Relaxed structures from a DFT study of the fcc Cu(001) / Al-terminated θ-CuAl2(001) junction

They can include metastable forms and reference structures, such as a clean host or a free molecule. Learned potentials proposed many of the starting structures, and made any amorphous part.

The stack (Al100Cu243), relaxed in r2SCAN under constraints:
343
Lattice="13.5176 0 0 0 13.5176 0 0 0 36" pbc="T T F"
Cu 3.962 0.233 6.5
Cu 11.886 0.699 6.5
Cu 6.293 1.165 6.5
Cu 0.699 1.631 6.5
Cu 8.623 2.098 6.5
Cu 3.03 2.564 6.5
Cu 10.954 3.03 6.5
Cu 5.36 3.496 6.5
Cu 13.285 3.962 6.5
Cu 7.691 4.428 6.5
Cu 2.098 4.894 6.5
Cu 10.022 5.36 6.5
Cu 4.428 5.827 6.5
Cu 12.352 6.293 6.5
Cu 6.759 6.759 6.5
Cu 1.165 7.225 6.5
Cu 9.089 7.691 6.5
Cu 3.496 8.157 6.5
Cu 11.42 8.623 6.5
Cu 5.827 9.089 6.5
Cu 0.233 9.556 6.5
Cu 8.157 10.022 6.5
Cu 2.564 10.488 6.5
Cu 10.488 10.954 6.5
Cu 4.894 11.42 6.5
Cu 12.818 11.886 6.5
Cu 7.225 12.352 6.5
Cu 1.631 12.818 6.5
Cu 9.556 13.285 6.5
Cu 0 0 8.306
Cu 7.924 0.466 8.306
Cu 2.331 0.932 8.306
Cu 10.255 1.398 8.306
Cu 4.661 1.864 8.306
Cu 12.585 2.331 8.306
Cu 6.992 2.797 8.306
Cu 1.398 3.263 8.306
Cu 9.322 3.729 8.306
Cu 3.729 4.195 8.306
Cu 11.653 4.661 8.306
Cu 6.06 5.127 8.306
Cu 0.466 5.593 8.306
Cu 8.39 6.06 8.306
Cu 2.797 6.526 8.306
Cu 10.721 6.992 8.306
Cu 5.127 7.458 8.306
Cu 13.051 7.924 8.306
Cu 7.458 8.39 8.306
Cu 1.864 8.856 8.306
Cu 9.789 9.322 8.306
Cu 4.195 9.789 8.306
Cu 12.119 10.255 8.306
Cu 6.526 10.721 8.306
Cu 0.932 11.187 8.306
Cu 8.856 11.653 8.306
Cu 3.263 12.119 8.306
Cu 11.187 12.585 8.306
Cu 5.593 13.051 8.306
Cu 3.962 0.233 10.112
Cu 11.886 0.699 10.112
Cu 6.293 1.165 10.112
Cu 0.699 1.631 10.112
Cu 8.623 2.098 10.112
Cu 3.03 2.564 10.112
Cu 10.954 3.03 10.112
Cu 5.36 3.496 10.112
Cu 13.285 3.962 10.112
Cu 7.691 4.428 10.112
Cu 2.098 4.894 10.112
Cu 10.022 5.36 10.112
Cu 4.428 5.827 10.112
Cu 12.352 6.293 10.112
Cu 6.759 6.759 10.112
Cu 1.165 7.225 10.112
Cu 9.089 7.691 10.112
Cu 3.496 8.157 10.112
Cu 11.42 8.623 10.112
Cu 5.827 9.089 10.112
Cu 0.233 9.556 10.112
Cu 8.157 10.022 10.112
Cu 2.564 10.488 10.112
Cu 10.488 10.954 10.112
Cu 4.894 11.42 10.112
Cu 12.818 11.886 10.112
Cu 7.225 12.352 10.112
Cu 1.631 12.818 10.112
Cu 9.556 13.285 10.112
Cu 13.516 0.007 11.922
Cu 7.925 0.468 11.931
Cu 2.347 0.94 11.921
Cu 10.234 1.401 11.923
Cu 4.677 1.866 11.921
Cu 12.587 2.334 11.923
Cu 6.992 2.795 11.931
Cu 1.408 3.268 11.927
Cu 9.312 3.731 11.924
Cu 3.737 4.188 11.922
Cu 11.65 4.661 11.915
Cu 6.063 5.126 11.932
Cu 0.468 5.578 11.917
Cu 8.383 6.065 11.928
Cu 2.8 6.51 11.918
Cu 10.716 6.997 11.918
Cu 5.14 7.44 11.925
Cu 13.045 7.918 11.92
Cu 7.461 8.386 11.928
Cu 1.865 8.843 11.92
Cu 9.784 9.327 11.924
Cu 4.206 9.78 11.919
Cu 12.102 10.246 11.92
Cu 6.537 10.715 11.922
Cu 0.932 11.186 11.922
Cu 8.846 11.654 11.923
Cu 3.281 12.119 11.922
Cu 11.168 12.588 11.916
Cu 5.606 13.047 11.921
Cu 4.015 0.244 13.728
Cu 11.85 0.706 13.705
Cu 0.725 1.652 13.723
Cu 3.065 2.574 13.744
Cu 10.938 3.03 13.716
Cu 5.367 3.492 13.748
Cu 13.286 3.961 13.739
Cu 10.02 5.372 13.71
Cu 12.354 6.278 13.722
Cu 1.157 7.183 13.711
Cu 9.098 7.709 13.748
Cu 3.513 8.118 13.703
Cu 11.404 8.617 13.746
Cu 5.844 9.071 13.734
Cu 0.215 9.539 13.71
Cu 8.161 10.019 13.75
Cu 2.58 10.476 13.7
Cu 10.451 10.959 13.748
Cu 4.932 11.404 13.731
Cu 12.777 11.881 13.687
Cu 1.66 12.839 13.694
Cu 6.308 1.154 13.754
Cu 8.603 2.104 13.762
Cu 7.68 4.434 13.753
Cu 2.112 4.883 13.757
Cu 4.423 5.799 13.752
Cu 6.767 6.758 13.766
Cu 7.228 12.349 13.755
Cu 9.526 13.277 13.755
Cu 1.87 8.801 15.441
Cu 0.914 11.221 15.397
Cu 13.491 13.514 15.418
Cu 2.418 0.946 15.498
Cu 10.213 1.393 15.544
Cu 12.574 2.307 15.491
Cu 9.329 3.774 15.522
Cu 11.619 4.641 15.528
Cu 8.443 6.091 15.534
Cu 13.059 7.894 15.521
Cu 4.194 9.739 15.484
Cu 12.077 10.267 15.521
Cu 3.32 12.124 15.474
Cu 11.154 12.601 15.547
Cu 7.906 0.461 15.612
Cu 4.722 1.878 15.605
Cu 6.949 2.799 15.582
Cu 1.43 3.272 15.565
Cu 3.753 4.164 15.627
Cu 6.027 5.13 15.576
Cu 0.456 5.561 15.57
Cu 2.772 6.525 15.566
Cu 10.764 6.949 15.552
Cu 5.117 7.427 15.553
Cu 7.492 8.413 15.585
Cu 9.795 9.34 15.607
Cu 6.555 10.684 15.577
Cu 8.803 11.635 15.619
Cu 5.629 13.021 15.595
Cu 0.285 9.657 17.136
Cu 2.504 10.497 17.134
Cu 0.788 1.54 17.185
Cu 7.691 4.515 17.218
Cu 1.634 12.804 17.171
Cu 11.914 0.732 17.345
Cu 8.561 2.239 17.338
Cu 10.892 2.984 17.288
Cu 9.245 7.671 17.323
Cu 5.779 9.008 17.314
Cu 4.864 11.267 17.325
Cu 12.811 11.939 17.31
Cu 4.019 0.222 17.365
Cu 13.19 3.799 17.352
Cu 2.061 4.929 17.403
Cu 4.373 5.858 17.395
Cu 12.366 6.133 17.366
Cu 6.85 6.801 17.355
Cu 1.058 7.287 17.446
Cu 3.436 8.202 17.41
Cu 11.56 8.551 17.393
Cu 10.457 11.004 17.394
Cu 9.514 13.308 17.419
Cu 6.356 1.093 17.505
Cu 3.107 2.548 17.484
Cu 7.148 12.257 17.522
Cu 5.471 3.564 17.701
Cu 8.16 9.874 17.727
Cu 9.964 5.312 17.799
Al 2.312 0.67 19.126
Al 1 11.413 19.074
Al 13.188 1.908 19.209
Al 3.494 10.084 19.22
Al 11.32 12.713 19.244
Al 2.625 6.791 19.328
Al 13.366 8.823 19.254
Al 5.085 12.565 19.298
Al 8.996 1.2 19.403
Al 5.001 1.786 19.45
Al 8.081 3.771 19.441
Al 3.496 4.205 19.354
Al 0.533 4.719 19.359
Al 5.694 6.279 19.408
Al 11.323 6.93 19.415
Al 8.229 7.176 19.439
Al 10.555 9.543 19.371
Al 8.7 11.793 19.405
Al 11.376 3.926 19.469
Al 6.226 10.025 19.463
Cu 7.03 0.036 20.39
Cu 5.729 4.01 20.434
Cu 4.395 8.198 20.432
Cu 11.199 1.412 20.484
Cu 1.695 2.722 20.453
Cu 9.713 5.416 20.482
Cu 0.318 6.841 20.498
Cu 8.391 9.516 20.48
Cu 12.506 10.863 20.458
Cu 2.914 12.185 20.511
Al 7.113 2.276 21.64
Al 6.633 8.097 21.648
Al 4.765 0.128 21.747
Al 12.912 2.851 21.736
Al 9.723 3.151 21.688
Al 1.763 5.044 21.718
Al 12.045 5.422 21.724
Al 7.468 5.477 21.654
Al 4.3 5.886 21.682
Al 9.804 7.718 21.694
Al 2.118 8.22 21.701
Al 12.373 8.571 21.741
Al 4.451 10.446 21.73
Al 1.221 10.758 21.746
Al 10.215 10.924 21.708
Al 7.026 11.324 21.745
Al 12.539 13.114 21.718
Al 9.371 13.461 21.716
Al 1.564 0.47 21.757
Al 3.914 2.702 21.775
Cu 7.071 0.053 22.861
Cu 11.129 1.398 22.898
Cu 1.661 2.76 22.887
Cu 5.716 4.091 22.878
Cu 9.755 5.444 22.892
Cu 0.31 6.803 22.908
Cu 4.386 8.156 22.878
Cu 8.422 9.505 22.897
Cu 12.471 10.841 22.893
Cu 3.017 12.206 22.901
Al 3.079 0.961 24.092
Al 13.407 1.325 24.077
Al 8.851 1.451 24.074
Al 5.668 1.821 24.074
Al 11.177 3.665 24.08
Al 7.981 4.041 24.066
Al 3.446 4.174 24.102
Al 0.249 4.525 24.09
Al 5.776 6.362 24.067
Al 2.587 6.76 24.067
Al 11.554 6.848 24.089
Al 8.364 7.23 24.076
Al 0.382 9.074 24.084
Al 10.693 9.442 24.088
Al 6.156 9.55 24.076
Al 2.955 9.924 24.084
Al 8.491 11.782 24.085
Al 5.296 12.14 24.089
Al 0.74 12.267 24.091
Al 11.079 12.638 24.076
Cu 7.074 0.035 25.27
Cu 11.129 1.387 25.27
Cu 1.667 2.739 25.27
Cu 5.722 4.091 25.27
Cu 9.778 5.442 25.27
Cu 0.315 6.794 25.27
Cu 4.371 8.146 25.27
Cu 8.426 9.498 25.27
Cu 12.481 10.849 25.27
Cu 3.019 12.201 25.27
Al 4.8 0.099 26.465
Al 1.604 0.465 26.465
Al 7.138 2.309 26.465
Al 3.941 2.675 26.465
Al 12.911 2.802 26.465
Al 9.714 3.168 26.465
Al 1.731 5.013 26.465
Al 12.052 5.379 26.465
Al 7.504 5.506 26.465
Al 4.307 5.872 26.465
Al 9.841 7.716 26.465
Al 6.645 8.082 26.465
Al 2.096 8.209 26.465
Al 12.418 8.575 26.465
Al 4.434 10.42 26.465
Al 1.238 10.786 26.465
Al 10.207 10.913 26.465
Al 7.011 11.279 26.465
Al 12.545 13.123 26.465
Al 9.348 13.489 26.465
Cu 7.074 0.035 27.659
Cu 11.129 1.387 27.659
Cu 1.667 2.739 27.659
Cu 5.722 4.091 27.659
Cu 9.778 5.442 27.659
Cu 0.315 6.794 27.659
Cu 4.371 8.146 27.659
Cu 8.426 9.498 27.659
Cu 12.481 10.849 27.659
Cu 3.019 12.201 27.659
Al 3.082 0.958 28.853
Al 13.404 1.324 28.853
Al 8.855 1.451 28.853
Al 5.659 1.816 28.853
Al 11.193 3.661 28.853
Al 7.996 4.027 28.853
Al 3.448 4.154 28.853
Al 0.252 4.52 28.853
Al 5.786 6.365 28.853
Al 2.589 6.731 28.853
Al 11.559 6.858 28.853
Al 8.362 7.224 28.853
Al 0.379 9.068 28.853
Al 10.7 9.434 28.853
Al 6.152 9.561 28.853
Al 2.955 9.927 28.853
Al 8.489 11.772 28.853
Al 5.293 12.138 28.853
Al 0.745 12.265 28.853
Al 11.066 12.631 28.853

The stack (Al100Cu244), relaxed in r2SCAN under constraints:
344
Lattice="13.5176 0 0 0 13.5176 0 0 0 36" pbc="T T F"
Cu 3.962 0.233 6.5
Cu 11.886 0.699 6.5
Cu 6.293 1.165 6.5
Cu 0.699 1.631 6.5
Cu 8.623 2.098 6.5
Cu 3.03 2.564 6.5
Cu 10.954 3.03 6.5
Cu 5.36 3.496 6.5
Cu 13.285 3.962 6.5
Cu 7.691 4.428 6.5
Cu 2.098 4.894 6.5
Cu 10.022 5.36 6.5
Cu 4.428 5.827 6.5
Cu 12.352 6.293 6.5
Cu 6.759 6.759 6.5
Cu 1.165 7.225 6.5
Cu 9.089 7.691 6.5
Cu 3.496 8.157 6.5
Cu 11.42 8.623 6.5
Cu 5.827 9.089 6.5
Cu 0.233 9.556 6.5
Cu 8.157 10.022 6.5
Cu 2.564 10.488 6.5
Cu 10.488 10.954 6.5
Cu 4.894 11.42 6.5
Cu 12.818 11.886 6.5
Cu 7.225 12.352 6.5
Cu 1.631 12.818 6.5
Cu 9.556 13.285 6.5
Cu 0 0 8.306
Cu 7.924 0.466 8.306
Cu 2.331 0.932 8.306
Cu 10.255 1.398 8.306
Cu 4.661 1.864 8.306
Cu 12.585 2.331 8.306
Cu 6.992 2.797 8.306
Cu 1.398 3.263 8.306
Cu 9.322 3.729 8.306
Cu 3.729 4.195 8.306
Cu 11.653 4.661 8.306
Cu 6.06 5.127 8.306
Cu 0.466 5.593 8.306
Cu 8.39 6.06 8.306
Cu 2.797 6.526 8.306
Cu 10.721 6.992 8.306
Cu 5.127 7.458 8.306
Cu 13.051 7.924 8.306
Cu 7.458 8.39 8.306
Cu 1.864 8.856 8.306
Cu 9.789 9.322 8.306
Cu 4.195 9.789 8.306
Cu 12.119 10.255 8.306
Cu 6.526 10.721 8.306
Cu 0.932 11.187 8.306
Cu 8.856 11.653 8.306
Cu 3.263 12.119 8.306
Cu 11.187 12.585 8.306
Cu 5.593 13.051 8.306
Cu 3.962 0.233 10.112
Cu 11.886 0.699 10.112
Cu 6.293 1.165 10.112
Cu 0.699 1.631 10.112
Cu 8.623 2.098 10.112
Cu 3.03 2.564 10.112
Cu 10.954 3.03 10.112
Cu 5.36 3.496 10.112
Cu 13.285 3.962 10.112
Cu 7.691 4.428 10.112
Cu 2.098 4.894 10.112
Cu 10.022 5.36 10.112
Cu 4.428 5.827 10.112
Cu 12.352 6.293 10.112
Cu 6.759 6.759 10.112
Cu 1.165 7.225 10.112
Cu 9.089 7.691 10.112
Cu 3.496 8.157 10.112
Cu 11.42 8.623 10.112
Cu 5.827 9.089 10.112
Cu 0.233 9.556 10.112
Cu 8.157 10.022 10.112
Cu 2.564 10.488 10.112
Cu 10.488 10.954 10.112
Cu 4.894 11.42 10.112
Cu 12.818 11.886 10.112
Cu 7.225 12.352 10.112
Cu 1.631 12.818 10.112
Cu 9.556 13.285 10.112
Cu 13.513 -0.001 11.921
Cu 7.926 0.466 11.936
Cu 2.318 0.927 11.924
Cu 10.245 1.388 11.939
Cu 4.67 1.856 11.939
Cu 12.574 2.33 11.916
Cu 7.008 2.782 11.933
Cu 1.394 3.266 11.919
Cu 9.321 3.708 11.934
Cu 3.732 4.189 11.938
Cu 11.655 4.657 11.922
Cu 6.063 5.104 11.914
Cu 0.456 5.608 11.918
Cu 8.396 6.037 11.911
Cu 2.794 6.537 11.919
Cu 10.747 6.979 11.913
Cu 5.121 7.471 11.908
Cu 13.066 7.921 11.926
Cu 7.46 8.395 11.922
Cu 1.864 8.859 11.928
Cu 9.803 9.328 11.921
Cu 4.179 9.787 11.916
Cu 12.129 10.254 11.93
Cu 6.52 10.735 11.922
Cu 0.928 11.182 11.925
Cu 8.864 11.67 11.921
Cu 3.251 12.12 11.932
Cu 11.178 12.582 11.931
Cu 5.595 13.056 11.943
Cu 3.928 0.225 13.741
Cu 11.883 0.685 13.725
Cu 0.667 1.657 13.732
Cu 3.014 2.53 13.719
Cu 10.961 3.023 13.735
Cu 5.411 3.468 13.744
Cu 13.281 3.982 13.733
Cu 2.065 4.926 13.698
Cu 10.037 5.331 13.728
Cu 4.442 5.863 13.695
Cu 6.742 6.73 13.675
Cu 9.129 7.654 13.659
Cu 11.471 8.595 13.724
Cu 5.792 9.11 13.713
Cu 8.167 10.071 13.696
Cu 10.5 10.959 13.743
Cu 4.868 11.392 13.721
Cu 12.81 11.884 13.741
Cu 1.586 12.809 13.745
Cu 6.331 1.164 13.781
Cu 8.626 2.07 13.809
Cu 7.7 4.401 13.76
Cu 12.367 6.282 13.775
Cu 1.178 7.243 13.762
Cu 3.492 8.174 13.769
Cu 0.247 9.549 13.757
Cu 2.54 10.474 13.755
Cu 7.247 12.364 13.76
Cu 9.536 13.282 13.797
Cu 3.724 4.192 15.318
Cu 7.465 8.383 15.283
Cu 9.84 9.255 15.404
Cu 5.554 12.991 15.431
Cu 2.212 0.932 15.52
Cu 12.594 2.386 15.543
Cu 6.031 5.207 15.548
Cu 8.388 6.051 15.491
Cu 2.854 6.534 15.534
Cu 3.173 12.074 15.532
Cu 13.456 0.033 15.568
Cu 10.347 1.388 15.555
Cu 4.725 1.804 15.567
Cu 1.394 3.36 15.554
Cu 9.349 3.702 15.565
Cu 11.666 4.638 15.588
Cu 0.487 5.603 15.606
Cu 10.678 6.932 15.56
Cu 5.159 7.484 15.614
Cu 13.109 7.899 15.593
Cu 4.189 9.797 15.601
Cu 12.152 10.242 15.558
Cu 6.558 10.761 15.58
Cu 0.862 11.17 15.608
Cu 8.854 11.638 15.629
Cu 11.18 12.559 15.57
Cu 7.024 2.826 15.685
Cu 1.862 8.881 15.658
Cu 7.899 0.465 15.762
Cu 8.282 9.585 17.126
Cu 3.803 0.147 17.211
Cu 3.01 2.483 17.177
Cu 5.087 3.678 17.191
Cu 11.46 8.575 17.191
Cu 7.154 7.132 17.282
Cu 5.909 9.203 17.33
Cu 10.431 10.773 17.349
Cu 12.012 0.782 17.436
Cu 2.855 4.952 17.419
Cu 9.857 5.238 17.36
Cu 12.221 6.221 17.392
Cu 1.286 7.115 17.422
Cu 3.547 8.146 17.449
Cu 4.858 11.447 17.367
Cu 12.644 11.888 17.448
Cu 1.421 12.848 17.39
Cu 9.719 13.285 17.438
Cu 0.557 2.134 17.491
Cu 9.109 2.163 17.466
Cu 7.455 4.643 17.477
Cu 2.497 10.553 17.476
Cu 6.208 0.053 17.653
Cu 11.418 3.296 17.719
Cu 0.18 9.469 17.692
Cu 0.534 4.648 17.938
Cu 5.066 6.128 17.938
Cu 7.821 11.734 18.037
Cu 9.442 7.599 18.072
Cu 6.818 2.331 18.151
Al 4.643 1.482 19.073
Al 3.02 12.379 19.224
Al 8.058 0.457 19.324
Al 0.5 0.601 19.325
Al 2.384 3.188 19.348
Al 10.657 1.351 19.42
Al 8.601 3.635 19.426
Al 3.006 6.381 19.41
Al 13.403 6.839 19.432
Al 5.159 8.408 19.415
Al 2.118 8.947 19.367
Al 7.762 9.376 19.449
Al 10.245 11.878 19.437
Al 5.441 4.126 19.488
Al 10.868 5.915 19.484
Al 7.654 6.194 19.476
Al 11.081 9.271 19.45
Al 0.386 11.319 19.471
Al 13.05 3.197 19.615
Al 5.784 11.982 19.582
Cu 3.976 10.394 20.433
Cu 2.679 0.953 20.536
Cu 10.789 3.603 20.513
Cu 1.217 4.967 20.506
Cu 9.367 7.697 20.541
Cu 13.412 9.079 20.474
Cu 12.137 13.06 20.481
Cu 6.685 2.225 20.568
Cu 5.317 6.277 20.569
Cu 8.024 11.709 20.553
Al 8.99 2.192 21.742
Al 4.417 2.343 21.738
Al 3.516 4.877 21.737
Al 12.498 5.055 21.74
Al 9.355 5.389 21.739
Al 1.33 7.248 21.711
Al 7.103 7.721 21.747
Al 11.663 7.651 21.69
Al 9.445 9.943 21.722
Al 6.237 10.279 21.734
Al 1.734 10.421 21.744
Al 12.04 10.821 21.69
Al 12.157 1.786 21.779
Al 1.213 2.672 21.788
Al 6.804 4.545 21.8
Al 3.868 8.093 21.754
Al 4.065 12.653 21.752
Al 0.888 12.984 21.755
Al 9.828 13.167 21.754
Al 6.63 13.501 21.804
Cu 2.642 0.905 22.934
Cu 6.697 2.259 22.94
Cu 10.757 3.604 22.945
Cu 1.263 4.968 22.929
Cu 9.397 7.669 22.936
Cu 13.449 9.024 22.917
Cu 3.984 10.369 22.907
Cu 8.051 11.714 22.941
Cu 12.111 13.054 22.925
Cu 5.326 6.305 22.95
Al 8.109 0.468 24.138
Al 4.912 0.84 24.133
Al 0.367 0.964 24.132
Al 10.695 1.33 24.125
Al 2.697 3.182 24.127
Al 13.019 3.554 24.127
Al 8.485 3.664 24.129
Al 5.275 4.031 24.134
Al 10.807 5.878 24.12
Al 7.609 6.263 24.126
Al 3.061 6.362 24.12
Al 13.394 6.753 24.116
Al 5.395 8.586 24.116
Al 2.204 8.962 24.117
Al 11.188 9.062 24.112
Al 7.989 9.447 24.125
Al 13.512 11.283 24.115
Al 10.325 11.652 24.123
Al 5.77 11.771 24.119
Al 2.574 12.142 24.125
Cu 2.64 0.901 25.313
Cu 6.695 2.253 25.313
Cu 10.75 3.604 25.313
Cu 1.288 4.956 25.313
Cu 5.343 6.308 25.313
Cu 9.399 7.66 25.313
Cu 13.454 9.011 25.313
Cu 3.992 10.363 25.313
Cu 8.047 11.715 25.313
Cu 12.102 13.067 25.313
Al 12.166 1.823 26.508
Al 8.969 2.189 26.508
Al 4.421 2.316 26.508
Al 1.225 2.682 26.508
Al 6.759 4.527 26.508
Al 3.562 4.893 26.508
Al 12.532 5.02 26.508
Al 9.335 5.385 26.508
Al 1.352 7.23 26.508
Al 11.673 7.596 26.508
Al 7.125 7.723 26.508
Al 3.928 8.089 26.508
Al 9.462 9.934 26.508
Al 6.266 10.3 26.508
Al 1.718 10.427 26.508
Al 12.039 10.793 26.508
Al 4.055 12.637 26.508
Al 0.859 13.003 26.508
Al 9.828 13.13 26.508
Al 6.632 13.496 26.508
Cu 2.64 0.901 27.702
Cu 6.695 2.253 27.702
Cu 10.75 3.604 27.702
Cu 1.288 4.956 27.702
Cu 5.343 6.308 27.702
Cu 9.399 7.66 27.702
Cu 13.454 9.011 27.702
Cu 3.992 10.363 27.702
Cu 8.047 11.715 27.702
Cu 12.102 13.067 27.702
Al 8.11 0.471 28.896
Al 4.914 0.837 28.896
Al 0.366 0.964 28.896
Al 10.687 1.33 28.896
Al 2.703 3.175 28.896
Al 13.025 3.541 28.896
Al 8.476 3.668 28.896
Al 5.28 4.034 28.896
Al 10.814 5.878 28.896
Al 7.617 6.244 28.896
Al 3.069 6.371 28.896
Al 13.39 6.737 28.896
Al 5.407 8.582 28.896
Al 2.21 8.948 28.896
Al 11.18 9.075 28.896
Al 7.983 9.441 28.896
Al 0 11.285 28.896
Al 10.321 11.651 28.896
Al 5.773 11.778 28.896
Al 2.576 12.144 28.896

One of the parted halves (Cu203), relaxed in r2SCAN with the first 87 atoms held:
203
Lattice="13.5176 0 0 0 13.5176 0 0 0 36" pbc="T T F"
Cu 3.962 0.233 6.5
Cu 11.886 0.699 6.5
Cu 6.293 1.165 6.5
Cu 0.699 1.631 6.5
Cu 8.623 2.098 6.5
Cu 3.03 2.564 6.5
Cu 10.954 3.03 6.5
Cu 5.36 3.496 6.5
Cu 13.285 3.962 6.5
Cu 7.691 4.428 6.5
Cu 2.098 4.894 6.5
Cu 10.022 5.36 6.5
Cu 4.428 5.827 6.5
Cu 12.352 6.293 6.5
Cu 6.759 6.759 6.5
Cu 1.165 7.225 6.5
Cu 9.089 7.691 6.5
Cu 3.496 8.157 6.5
Cu 11.42 8.623 6.5
Cu 5.827 9.089 6.5
Cu 0.233 9.556 6.5
Cu 8.157 10.022 6.5
Cu 2.564 10.488 6.5
Cu 10.488 10.954 6.5
Cu 4.894 11.42 6.5
Cu 12.818 11.886 6.5
Cu 7.225 12.352 6.5
Cu 1.631 12.818 6.5
Cu 9.556 13.285 6.5
Cu 0 0 8.306
Cu 7.924 0.466 8.306
Cu 2.331 0.932 8.306
Cu 10.255 1.398 8.306
Cu 4.661 1.864 8.306
Cu 12.585 2.331 8.306
Cu 6.992 2.797 8.306
Cu 1.398 3.263 8.306
Cu 9.322 3.729 8.306
Cu 3.729 4.195 8.306
Cu 11.653 4.661 8.306
Cu 6.06 5.127 8.306
Cu 0.466 5.593 8.306
Cu 8.39 6.06 8.306
Cu 2.797 6.526 8.306
Cu 10.721 6.992 8.306
Cu 5.127 7.458 8.306
Cu 13.051 7.924 8.306
Cu 7.458 8.39 8.306
Cu 1.864 8.856 8.306
Cu 9.789 9.322 8.306
Cu 4.195 9.789 8.306
Cu 12.119 10.255 8.306
Cu 6.526 10.721 8.306
Cu 0.932 11.187 8.306
Cu 8.856 11.653 8.306
Cu 3.263 12.119 8.306
Cu 11.187 12.585 8.306
Cu 5.593 13.051 8.306
Cu 3.962 0.233 10.112
Cu 11.886 0.699 10.112
Cu 6.293 1.165 10.112
Cu 0.699 1.631 10.112
Cu 8.623 2.098 10.112
Cu 3.03 2.564 10.112
Cu 10.954 3.03 10.112
Cu 5.36 3.496 10.112
Cu 13.285 3.962 10.112
Cu 7.691 4.428 10.112
Cu 2.098 4.894 10.112
Cu 10.022 5.36 10.112
Cu 4.428 5.827 10.112
Cu 12.352 6.293 10.112
Cu 6.759 6.759 10.112
Cu 1.165 7.225 10.112
Cu 9.089 7.691 10.112
Cu 3.496 8.157 10.112
Cu 11.42 8.623 10.112
Cu 5.827 9.089 10.112
Cu 0.233 9.556 10.112
Cu 8.157 10.022 10.112
Cu 2.564 10.488 10.112
Cu 10.488 10.954 10.112
Cu 4.894 11.42 10.112
Cu 12.818 11.886 10.112
Cu 7.225 12.352 10.112
Cu 1.631 12.818 10.112
Cu 9.556 13.285 10.112
Cu 0 0 11.923
Cu 7.924 0.466 11.923
Cu 2.331 0.932 11.923
Cu 10.255 1.398 11.924
Cu 4.661 1.865 11.924
Cu 12.585 2.331 11.923
Cu 6.992 2.797 11.923
Cu 1.398 3.263 11.923
Cu 9.323 3.729 11.924
Cu 3.729 4.195 11.923
Cu 11.653 4.661 11.923
Cu 6.06 5.127 11.923
Cu 0.466 5.594 11.923
Cu 8.39 6.06 11.923
Cu 2.797 6.526 11.923
Cu 10.721 6.992 11.923
Cu 5.127 7.458 11.923
Cu 13.052 7.924 11.924
Cu 7.458 8.39 11.923
Cu 1.865 8.856 11.923
Cu 9.789 9.322 11.923
Cu 4.195 9.789 11.923
Cu 12.119 10.255 11.923
Cu 6.526 10.721 11.923
Cu 0.932 11.187 11.923
Cu 8.856 11.653 11.923
Cu 3.263 12.119 11.923
Cu 11.187 12.585 11.924
Cu 5.593 13.051 11.923
Cu 3.962 0.233 13.735
Cu 11.886 0.699 13.735
Cu 6.293 1.165 13.735
Cu 0.699 1.631 13.735
Cu 8.623 2.098 13.735
Cu 3.03 2.564 13.735
Cu 10.954 3.03 13.735
Cu 5.36 3.496 13.735
Cu 13.285 3.962 13.735
Cu 7.691 4.428 13.735
Cu 2.098 4.894 13.735
Cu 10.022 5.36 13.735
Cu 4.428 5.826 13.735
Cu 12.352 6.293 13.735
Cu 6.759 6.759 13.735
Cu 1.165 7.225 13.735
Cu 9.089 7.691 13.735
Cu 3.496 8.157 13.735
Cu 11.42 8.623 13.735
Cu 5.827 9.089 13.735
Cu 0.233 9.556 13.735
Cu 8.157 10.022 13.735
Cu 2.564 10.488 13.735
Cu 10.488 10.954 13.735
Cu 4.894 11.42 13.735
Cu 12.818 11.886 13.735
Cu 7.225 12.352 13.735
Cu 1.631 12.818 13.735
Cu 9.556 13.285 13.735
Cu 0 0 15.549
Cu 7.924 0.466 15.549
Cu 2.331 0.932 15.549
Cu 10.255 1.398 15.549
Cu 4.661 1.864 15.549
Cu 12.585 2.331 15.549
Cu 6.992 2.797 15.549
Cu 1.398 3.263 15.549
Cu 9.322 3.729 15.549
Cu 3.729 4.195 15.549
Cu 11.653 4.661 15.549
Cu 6.06 5.127 15.549
Cu 0.466 5.593 15.549
Cu 8.39 6.06 15.549
Cu 2.797 6.526 15.549
Cu 10.721 6.992 15.549
Cu 5.127 7.458 15.549
Cu 13.051 7.924 15.549
Cu 7.458 8.39 15.549
Cu 1.865 8.856 15.549
Cu 9.789 9.323 15.549
Cu 4.195 9.789 15.549
Cu 12.119 10.255 15.549
Cu 6.526 10.721 15.549
Cu 0.932 11.187 15.549
Cu 8.856 11.653 15.549
Cu 3.263 12.119 15.549
Cu 11.187 12.585 15.549
Cu 5.594 13.051 15.549
Cu 3.962 0.233 17.298
Cu 11.886 0.699 17.298
Cu 6.293 1.165 17.298
Cu 0.699 1.632 17.298
Cu 8.623 2.098 17.298
Cu 3.03 2.564 17.298
Cu 10.954 3.03 17.298
Cu 5.361 3.496 17.298
Cu 13.285 3.962 17.298
Cu 7.691 4.428 17.298
Cu 2.097 4.894 17.298
Cu 10.022 5.36 17.298
Cu 4.428 5.827 17.298
Cu 12.352 6.293 17.298
Cu 6.759 6.759 17.298
Cu 1.165 7.225 17.298
Cu 9.09 7.691 17.298
Cu 3.496 8.157 17.298
Cu 11.42 8.623 17.298
Cu 5.826 9.09 17.298
Cu 0.233 9.556 17.298
Cu 8.157 10.022 17.298
Cu 2.564 10.488 17.298
Cu 10.488 10.954 17.298
Cu 4.895 11.42 17.298
Cu 12.818 11.886 17.298
Cu 7.225 12.352 17.298
Cu 1.631 12.818 17.298
Cu 9.556 13.285 17.298
